Relaxed surfaces of TiMnO4 (Cmmm)

Miller indices refer to the conventional cell with roughly a = 6.3 Å, b = 6.4 Å, c = 2.9 Å. A slab's termination, or an adsorbate's site, needn't be the most stable one. Unless it was free, the lattice is the bulk crystal's, which may come from another functional.

A (100) slab with H added as an adsorbate (1 H, 8 Mn, 32 O and 8 Ti atoms, net moment 1 μB), relaxed in r2SCAN with the first 14 atoms held:
49
Lattice="5.8196 0 0 0 6.3315 0 0 0 26.716" pbc="T T F"
O 2.904 0.004 6.033
O 5.813 0.003 6.033
Mn 1.449 0.004 7.119
Mn 4.358 0.004 7.119
O 1.45 1.949 7.143
O 4.362 1.949 7.143
O 1.447 4.391 7.145
O 4.355 4.391 7.145
Ti 2.903 3.167 7.48
Ti 5.813 3.173 7.48
O 2.903 0.006 8.479
O 5.814 0.004 8.479
O 2.903 3.168 9.299
O 5.814 3.17 9.299
Ti 0 0.006 10.334
Ti 2.897 0.001 10.335
O 1.445 1.291 10.459
O 4.355 1.28 10.513
O 1.452 5.047 10.468
O 4.362 5.057 10.52
Mn 1.449 3.167 10.581
Mn 4.359 3.167 10.593
O 2.901 3.165 11.749
O 5.816 3.161 11.749
O 0.087 0.025 12.432
O 2.81 0.021 12.431
Mn 1.448 0.011 13.582
Mn 4.359 0.012 13.553
O 4.36 1.902 13.748
O 1.442 4.44 13.706
O 4.36 4.449 13.707
O 1.458 1.914 13.76
Ti 2.901 3.189 13.849
Ti 5.812 3.177 13.851
O 0.065 6.312 15.013
O 2.836 6.305 15.006
O 0.011 3.229 15.772
O 2.889 3.238 15.773
Ti 2.946 0.097 16.725
Ti 5.77 0.11 16.734
O 4.351 1.306 17.025
Mn 1.45 3.115 17.097
Mn 4.359 3.256 17.093
O 1.455 1.226 17.175
O 4.369 5.182 17.162
O 1.453 5.123 17.383
O 2.904 3.176 18.207
O 5.815 3.174 18.205
H 1.462 5.036 18.351

A (100) slab with H added as an adsorbate (1 H, 8 Mn, 32 O and 8 Ti atoms, net moment 0.7 μB), relaxed in r2SCAN with the first 14 atoms held:
49
Lattice="5.8196 0 0 0 6.3315 0 0 0 26.716" pbc="T T F"
O 2.904 0.004 6.033
O 5.813 0.003 6.033
Mn 1.449 0.004 7.119
Mn 4.358 0.004 7.119
O 1.45 1.949 7.143
O 4.362 1.949 7.143
O 1.447 4.391 7.145
O 4.355 4.391 7.145
Ti 2.903 3.167 7.48
Ti 5.813 3.173 7.48
O 2.903 0.006 8.479
O 5.814 0.004 8.479
O 2.903 3.168 9.299
O 5.814 3.17 9.299
Ti 0.014 0.002 10.323
Ti 2.917 0.005 10.321
O 1.462 1.27 10.524
O 4.374 1.276 10.513
O 1.471 5.069 10.528
O 4.38 5.06 10.515
Mn 1.457 3.169 10.605
Mn 4.4 3.169 10.596
O 2.984 3.163 11.807
O 5.816 3.165 11.78
O 0.02 0.013 12.505
O 2.94 0.013 12.506
Mn 1.482 0.007 13.637
Mn 4.392 0.009 13.645
O 1.486 1.903 13.749
Ti 2.947 3.178 13.724
O 1.477 4.446 13.749
O 4.401 1.9 13.798
O 4.396 4.45 13.763
Ti 0.032 3.174 13.912
O 0.032 0.004 14.953
O 2.933 6.327 14.958
O 0.036 3.184 15.807
O 2.93 3.211 15.786
Ti 0.027 0.045 16.746
Ti 2.942 0.001 16.757
O 1.49 1.247 17.1
O 4.38 1.245 17.098
Mn 1.552 3.187 17.069
Mn 4.333 3.189 17.066
O 1.481 5.128 17.162
O 4.416 5.133 17.157
O 2.941 3.185 18.218
O 0.051 3.119 18.327
H 0.058 3.848 18.956

A (100) slab with H added as an adsorbate (1 H, 8 Mn, 32 O and 8 Ti atoms, net moment 1 μB), relaxed in r2SCAN with the first 14 atoms held:
49
Lattice="5.8196 0 0 0 6.3315 0 0 0 26.716" pbc="T T F"
O 2.904 0.004 6.033
O 5.813 0.003 6.033
Mn 1.449 0.004 7.119
Mn 4.358 0.004 7.119
O 1.45 1.949 7.143
O 4.362 1.949 7.143
O 1.447 4.391 7.145
O 4.355 4.391 7.145
Ti 2.903 3.167 7.48
Ti 5.813 3.173 7.48
O 2.903 0.006 8.479
O 5.814 0.004 8.479
O 2.903 3.168 9.299
O 5.814 3.17 9.299
Ti 2.905 0.004 10.326
Ti 5.815 0.004 10.328
O 1.451 1.278 10.503
O 4.361 1.278 10.501
O 1.45 5.061 10.506
O 4.36 5.06 10.504
Mn 1.445 3.169 10.596
Mn 4.365 3.169 10.596
O 2.908 3.168 11.746
O 5.812 3.167 11.744
O 2.913 0.013 12.478
O 5.817 0.016 12.475
Mn 1.454 0.009 13.617
Mn 4.367 0.01 13.623
O 1.444 1.9 13.714
O 4.367 1.903 13.739
O 4.373 4.449 13.723
O 1.438 4.453 13.691
Ti 2.902 3.179 13.837
Ti 0 3.178 13.931
O 0.005 0.005 14.917
O 2.915 6.328 14.92
O 2.84 3.214 15.695
O 0.024 3.189 15.795
Ti 0.017 0.049 16.73
Ti 2.951 0.006 16.738
O 4.386 1.232 17.072
O 1.499 1.253 17.071
Mn 1.557 3.19 17.08
Mn 4.358 3.196 17.087
O 1.477 5.132 17.135
O 4.409 5.161 17.132
O 2.93 3.194 18.208
O 0.186 3.119 18.379
H 0.307 3.779 19.07

A (100) slab with H added as an adsorbate (1 H, 8 Mn, 32 O and 8 Ti atoms, net moment 1 μB), relaxed in r2SCAN with the first 14 atoms held:
49
Lattice="5.8196 0 0 0 6.3315 0 0 0 26.716" pbc="T T F"
O 2.904 0.004 6.033
O 5.813 0.003 6.033
Mn 1.449 0.004 7.119
Mn 4.358 0.004 7.119
O 1.45 1.949 7.143
O 4.362 1.949 7.143
O 1.447 4.391 7.145
O 4.355 4.391 7.145
Ti 2.903 3.167 7.48
Ti 5.813 3.173 7.48
O 2.903 0.006 8.479
O 5.814 0.004 8.479
O 2.903 3.168 9.299
O 5.814 3.17 9.299
Ti 2.909 0.003 10.32
Ti 5.807 0.004 10.366
O 1.453 1.283 10.513
O 4.347 1.295 10.456
O 4.347 5.044 10.458
O 1.452 5.055 10.513
Mn 1.438 3.169 10.583
Mn 4.372 3.169 10.571
O 2.915 3.169 11.747
O 5.819 3.167 11.741
O 5.697 0.01 12.386
O 2.974 0.007 12.467
Mn 1.495 0.006 13.593
Mn 4.39 0.005 13.598
O 1.499 1.92 13.748
O 4.394 1.908 13.747
Ti 2.942 3.176 13.72
O 1.494 4.423 13.736
O 4.4 4.434 13.733
Ti 0.044 3.17 13.911
O 0.041 0.005 14.928
O 3.065 6.321 15.04
O 0.051 3.179 15.802
O 2.972 3.203 15.803
Ti 0.068 0.044 16.702
Ti 2.993 0.003 16.772
O 1.518 1.256 17.088
O 4.441 1.258 17.13
Mn 1.579 3.187 17.055
Mn 4.367 3.186 17.066
O 1.495 5.116 17.139
O 4.463 5.114 17.181
O 2.966 3.187 18.211
O 0.066 3.132 18.31
H 0.066 3.907 18.884

A (100) slab (8 Mn, 32 O and 8 Ti atoms), relaxed in r2SCAN with the first 14 atoms held:
48
Lattice="5.8196 0 0 0 6.3315 0 0 0 26.716" pbc="T T F"
O 2.904 0.004 6.033
O 5.813 0.003 6.033
Mn 1.449 0.004 7.119
Mn 4.358 0.004 7.119
O 1.45 1.949 7.143
O 4.362 1.949 7.143
O 1.447 4.391 7.145
O 4.355 4.391 7.145
Ti 2.903 3.167 7.48
Ti 5.813 3.173 7.48
O 2.903 0.006 8.479
O 5.814 0.004 8.479
O 2.903 3.168 9.299
O 5.814 3.17 9.299
Ti 2.903 0.004 10.328
Ti 5.813 0.004 10.328
O 1.449 1.278 10.502
O 4.359 1.278 10.501
O 1.449 5.06 10.503
O 4.358 5.06 10.502
Mn 1.449 3.169 10.595
Mn 4.358 3.169 10.595
O 2.903 3.169 11.74
O 5.813 3.168 11.741
O 2.904 0.007 12.476
O 5.814 0.008 12.476
Mn 1.449 0.005 13.622
Mn 4.359 0.005 13.621
O 1.45 1.896 13.717
O 4.358 1.896 13.717
O 1.448 4.446 13.711
O 4.36 4.446 13.711
Ti 2.904 3.173 13.889
Ti 5.814 3.17 13.888
O 2.904 0.001 14.919
O 5.814 0.004 14.919
O 2.903 3.179 15.737
O 5.812 3.173 15.736
Ti 2.903 0 16.737
Ti 5.813 0.015 16.737
O 1.45 1.23 17.069
O 4.355 1.23 17.069
Mn 1.448 3.174 17.097
Mn 4.357 3.174 17.097
O 1.445 5.118 17.075
O 4.36 5.118 17.075
O 2.902 3.174 18.183
O 5.812 3.17 18.183
